Relaxed structures from a DFT study of the reaction O-MoCl4* + BEt3 → O-MoEtCl3* + BEt2Cl (ligand swap with a co-reactant; following O-H* + MoCl5 → O-MoCl4* + HCl; the grafted Mo is bonded to one O of the surface) on α-cristobalite SiO2(101) with 4.9 single silanols per nm²

They can include metastable forms and reference structures, such as a clean host or a free molecule. Learned potentials proposed many of the starting structures, and made any amorphous part.

A slab (C2Cl3H20MoO64Si32, net moment 1 μB), relaxed in r2SCAN+rVV10 with the first 40 atoms held:
122
Lattice="12.8567 0 0 -2.0524 12.6918 0 0 0 27.5" pbc="T T F"
H 7.08 2.814 6
H 3.353 5.987 6
H -0.375 9.16 6
H 8.755 12.333 6
H 1.73 0.184 6.474
H 10.859 3.357 6.474
H 7.132 6.53 6.474
H 3.405 9.703 6.474
O 5.86 1.102 7.332
O 2.133 4.275 7.332
O 11.262 7.448 7.332
O 7.535 10.621 7.332
Si 6.589 2.542 7.355
Si 2.862 5.715 7.355
Si -0.866 8.888 7.355
Si 8.264 12.061 7.355
Si 2.254 0.294 7.843
O 9.266 0.518 7.774
Si 11.383 3.467 7.843
O 5.539 3.691 7.774
Si 7.656 6.64 7.843
O 1.812 6.864 7.774
Si 3.929 9.813 7.843
O 10.942 10.037 7.774
O 0 2.816 7.898
O 9.129 5.989 7.898
O 5.402 9.162 7.898
O 1.675 12.335 7.898
Si 5.232 0.017 8.345
O 2.383 1.84 8.29
Si 1.505 3.19 8.345
O 11.512 5.013 8.29
Si 10.634 6.363 8.345
O 7.785 8.186 8.29
Si 6.907 9.536 8.345
O 4.058 11.358 8.29
O 7.806 2.577 8.414
O 4.078 5.75 8.414
O 0.351 8.923 8.414
O 9.48 12.096 8.414
Si 10.776 11.24 8.848
Si 9.108 1.72 8.851
O 10.409 2.677 8.862
Si 5.378 4.89 8.853
O 6.678 5.849 8.863
Si 1.649 8.063 8.851
O 2.949 9.022 8.867
O -0.771 12.186 8.867
O 5.241 0.639 9.838
O 1.533 3.836 9.819
O 10.675 7.018 9.816
O 6.913 10.165 9.832
O 5.201 4.293 10.343
O 1.45 7.476 10.344
O 10.537 10.677 10.341
O 8.941 1.149 10.35
O 0.167 2.115 11.248
O 9.237 5.332 11.205
Si 4.634 0.422 11.315
Si 0.896 3.562 11.27
Si 10.014 6.751 11.258
O 5.477 8.534 11.304
Si 6.281 9.94 11.3
O 1.802 11.683 11.324
O -0.157 4.736 11.62
O 8.988 7.942 11.609
O 3.605 1.61 11.679
O 5.298 11.165 11.659
Si 9.456 1.368 11.872
Si 5.713 4.517 11.865
Si 1.952 7.636 11.874
Si 11.058 10.837 11.861
O -0.321 10.18 11.968
O 10.925 0.739 12.094
O 7.186 3.901 12.094
O 3.426 7.029 12.081
O 9.59 2.935 12.239
O 5.831 6.087 12.205
Si 8.727 4.295 12.347
O 2.057 9.207 12.272
Si 1.199 10.559 12.298
O -1.623 12.384 12.296
O 5.809 0.447 12.419
Si 12.47 1.089 12.382
O 2.07 3.624 12.375
O 11.179 6.758 12.381
Si 4.961 7.436 12.383
O 7.464 9.937 12.399
O 8.406 0.622 12.837
Si 3.385 2.779 12.789
O 4.678 3.747 12.842
Si -0.376 5.875 12.753
O 0.913 6.852 12.833
Si 8.768 9.058 12.766
O 10.046 10.049 12.834
Si 5.095 12.298 12.799
O -0.189 1.78 13.843
O 8.931 4.993 13.807
O 1.299 11.186 13.825
O 5.073 8.005 13.892
O 2.997 2.165 14.236
H 9.827 4.944 14.168
O -0.738 5.177 14.178
H 5.937 8.289 14.212
O 8.45 8.34 14.185
O 4.911 11.561 14.223
H 0.683 1.692 14.251
H 8.724 7.423 14.295
H -0.351 4.313 14.36
H 3.641 1.69 14.78
H 4.385 12.005 14.901
H 2.167 8.465 15.207
H 3.44 9.7 15.23
Cl -0.692 9.532 15.42
Mo 0.884 11.192 15.59
C 2.789 9.086 15.854
Cl 4.625 0.118 16.101
H 3.447 8.41 16.41
Cl -0.635 12.581 16.519
C 1.958 9.899 16.843
H 1.254 9.28 17.4
H 2.577 10.487 17.521

A slab (C2Cl3H20MoO64Si32, net moment 1 μB), relaxed in r2SCAN+rVV10 with the first 40 atoms held:
122
Lattice="12.8567 0 0 -2.0524 12.6918 0 0 0 27.5" pbc="T T F"
H 7.08 2.814 6
H 3.353 5.987 6
H -0.375 9.16 6
H 8.755 12.333 6
H 1.73 0.184 6.474
H 10.859 3.357 6.474
H 7.132 6.53 6.474
H 3.405 9.703 6.474
O 5.86 1.102 7.332
O 2.133 4.275 7.332
O 11.262 7.448 7.332
O 7.535 10.621 7.332
Si 6.589 2.542 7.355
Si 2.862 5.715 7.355
Si -0.866 8.888 7.355
Si 8.264 12.061 7.355
Si 2.254 0.294 7.843
O 9.266 0.518 7.774
Si 11.383 3.467 7.843
O 5.539 3.691 7.774
Si 7.656 6.64 7.843
O 1.812 6.864 7.774
Si 3.929 9.813 7.843
O 10.942 10.037 7.774
O 0 2.816 7.898
O 9.129 5.989 7.898
O 5.402 9.162 7.898
O 1.675 12.335 7.898
Si 5.232 0.017 8.345
O 2.383 1.84 8.29
Si 1.505 3.19 8.345
O 11.512 5.013 8.29
Si 10.634 6.363 8.345
O 7.785 8.186 8.29
Si 6.907 9.536 8.345
O 4.058 11.358 8.29
O 7.806 2.577 8.414
O 4.078 5.75 8.414
O 0.351 8.923 8.414
O 9.48 12.096 8.414
Si 1.649 8.063 8.848
Si 10.775 11.24 8.842
Si 9.106 1.718 8.852
O 10.408 2.674 8.863
Si 5.378 4.893 8.853
O 6.68 5.848 8.863
O 2.949 9.023 8.867
O -0.77 12.185 8.867
O 5.251 0.629 9.845
O 1.543 3.827 9.825
O 10.655 7.008 9.825
O 6.95 10.166 9.826
O 8.926 1.131 10.343
O 1.447 7.479 10.342
O 10.529 10.669 10.329
O 5.192 4.323 10.351
O 0.162 2.116 11.247
Si 4.654 0.4 11.324
Si 0.917 3.547 11.281
O 9.285 5.323 11.279
Si 10.038 6.753 11.293
O 5.505 8.516 11.27
Si 6.321 9.915 11.286
O 1.815 11.666 11.321
O -0.125 4.728 11.64
O 5.315 11.131 11.625
O 3.636 1.588 11.704
O 9.015 7.941 11.669
Si 11.083 10.838 11.832
Si 9.464 1.334 11.859
Si 5.731 4.518 11.869
Si 1.983 7.624 11.86
O -0.305 10.154 11.917
O 10.936 0.694 12.041
O 7.198 3.877 12.043
O 3.462 7.023 12.025
O 9.596 2.896 12.232
O 5.853 6.079 12.265
O 2.085 9.194 12.278
Si 1.207 10.535 12.279
O -1.585 12.384 12.261
O 5.83 0.396 12.432
Si 12.472 1.067 12.36
O 2.093 3.587 12.386
Si 8.732 4.255 12.371
O 11.24 6.778 12.378
Si 4.991 7.436 12.368
O 7.488 9.916 12.398
O 8.428 0.572 12.838
Si 3.418 2.764 12.807
O 4.704 3.741 12.845
Si -0.337 5.874 12.763
O 0.965 6.841 12.839
Si 8.813 9.082 12.808
O 10.094 10.073 12.843
Si 5.122 12.245 12.779
O -0.22 1.742 13.83
O 1.257 11.149 13.813
O 8.836 4.868 13.866
O 5.218 8.015 13.865
H 4.917 8.903 14.093
H 9.716 5.033 14.223
O -0.688 5.207 14.203
O 4.951 11.417 14.16
O 3.075 2.166 14.269
O 8.689 8.467 14.296
H 0.547 1.478 14.353
H -0.321 4.336 14.391
H 7.884 7.984 14.505
H 0.25 8.545 14.728
H -1.112 9.709 14.747
H 3.742 1.748 14.823
H 4.569 11.825 14.944
C -0.523 9.011 15.346
H -1.217 8.208 15.62
Mo 1.229 11.081 15.621
Cl 2.908 9.544 16
Cl -0.552 12.481 16.095
Cl 4.702 0.025 16.412
C 0.034 9.636 16.62
H 0.633 8.938 17.199
H -0.741 10.097 17.226

A slab (C2Cl3H20MoO64Si32, net moment 1 μB), relaxed in r2SCAN+rVV10 with the first 40 atoms held:
122
Lattice="12.8567 0 0 -2.0524 12.6918 0 0 0 27.5" pbc="T T F"
H 7.08 2.814 6
H 3.353 5.987 6
H -0.375 9.16 6
H 8.755 12.333 6
H 1.73 0.184 6.474
H 10.859 3.357 6.474
H 7.132 6.53 6.474
H 3.405 9.703 6.474
O 5.86 1.102 7.332
O 2.133 4.275 7.332
O 11.262 7.448 7.332
O 7.535 10.621 7.332
Si 6.589 2.542 7.355
Si 2.862 5.715 7.355
Si -0.866 8.888 7.355
Si 8.264 12.061 7.355
Si 2.254 0.294 7.843
O 9.266 0.518 7.774
Si 11.383 3.467 7.843
O 5.539 3.691 7.774
Si 7.656 6.64 7.843
O 1.812 6.864 7.774
Si 3.929 9.813 7.843
O 10.942 10.037 7.774
O 0 2.816 7.898
O 9.129 5.989 7.898
O 5.402 9.162 7.898
O 1.675 12.335 7.898
Si 5.232 0.017 8.345
O 2.383 1.84 8.29
Si 1.505 3.19 8.345
O 11.512 5.013 8.29
Si 10.634 6.363 8.345
O 7.785 8.186 8.29
Si 6.907 9.536 8.345
O 4.058 11.358 8.29
O 7.806 2.577 8.414
O 4.078 5.75 8.414
O 0.351 8.923 8.414
O 9.48 12.096 8.414
Si 1.649 8.063 8.848
Si 10.775 11.24 8.842
Si 9.107 1.719 8.852
O 10.408 2.675 8.863
Si 5.378 4.893 8.854
O 6.68 5.848 8.863
O 2.949 9.022 8.867
O -0.77 12.185 8.867
O 5.25 0.63 9.844
O 1.544 3.831 9.822
O 10.655 7.008 9.825
O 6.95 10.164 9.827
O 8.928 1.132 10.345
O 1.444 7.478 10.341
O 10.532 10.67 10.331
O 5.191 4.324 10.353
O 0.164 2.114 11.238
Si 4.654 0.398 11.324
Si 0.916 3.547 11.277
O 9.282 5.325 11.279
Si 10.038 6.753 11.293
O 5.506 8.514 11.271
Si 6.321 9.913 11.287
O 1.818 11.661 11.32
O -0.13 4.724 11.636
O 5.316 11.129 11.625
O 3.633 1.583 11.706
O 9.017 7.943 11.669
Si 11.085 10.841 11.835
Si 9.464 1.336 11.861
Si 5.727 4.517 11.872
Si 1.981 7.62 11.859
O -0.304 10.157 11.925
O 10.937 0.701 12.047
O 7.196 3.878 12.045
O 3.461 7.019 12.019
O 9.593 2.898 12.235
O 5.849 6.077 12.271
O 2.083 9.189 12.28
Si 1.21 10.533 12.282
O -1.585 12.387 12.261
O 5.831 0.396 12.43
Si 12.475 1.072 12.358
O 2.091 3.588 12.381
Si 8.729 4.258 12.372
O 11.239 6.776 12.378
Si 4.987 7.435 12.368
O 7.488 9.915 12.4
O 8.428 0.572 12.838
Si 3.413 2.762 12.807
O 4.701 3.736 12.845
Si -0.339 5.869 12.762
O 0.964 6.833 12.837
Si 8.814 9.083 12.809
O 10.094 10.076 12.844
Si 5.122 12.245 12.778
O -0.212 1.756 13.823
O 1.27 11.148 13.814
O 8.834 4.873 13.866
O 5.205 8.016 13.866
H 4.911 8.907 14.089
H 9.715 5.037 14.223
O -0.689 5.196 14.199
O 4.95 11.415 14.158
H 0.579 1.525 14.327
O 3.057 2.168 14.267
O 8.694 8.466 14.296
H -0.341 4.315 14.374
H 7.897 7.969 14.503
H 0.315 8.524 14.748
H -1.075 9.655 14.73
H 3.711 1.736 14.826
H 4.583 11.824 14.948
C -0.479 8.978 15.348
H -1.158 8.163 15.621
Mo 1.223 11.086 15.623
Cl 2.921 9.578 16.035
Cl -0.58 12.464 16.071
Cl 4.669 0.058 16.41
C 0.041 9.633 16.623
H 0.644 8.955 17.22
H -0.755 10.084 17.209

A molecule (BC4ClH10), relaxed in r2SCAN+rVV10:
16
BC4ClH10
Cl 1.639 0.43 -1.131
B 0.211 0.055 -0.148
C -1.01 2.226 -1.081
C -0.938 1.107 -0.046
H -1.844 2.9 -0.884
H -1.137 1.823 -2.087
H -0.093 2.816 -1.086
H -1.892 0.569 0.018
H -0.822 1.539 0.961
C 1.425 -2.113 0.801
C 0.139 -1.319 0.59
H 2.139 -1.552 1.406
H 1.232 -3.06 1.308
H 1.912 -2.332 -0.149
H -0.393 -1.174 1.539
H -0.569 -1.913 -0.011
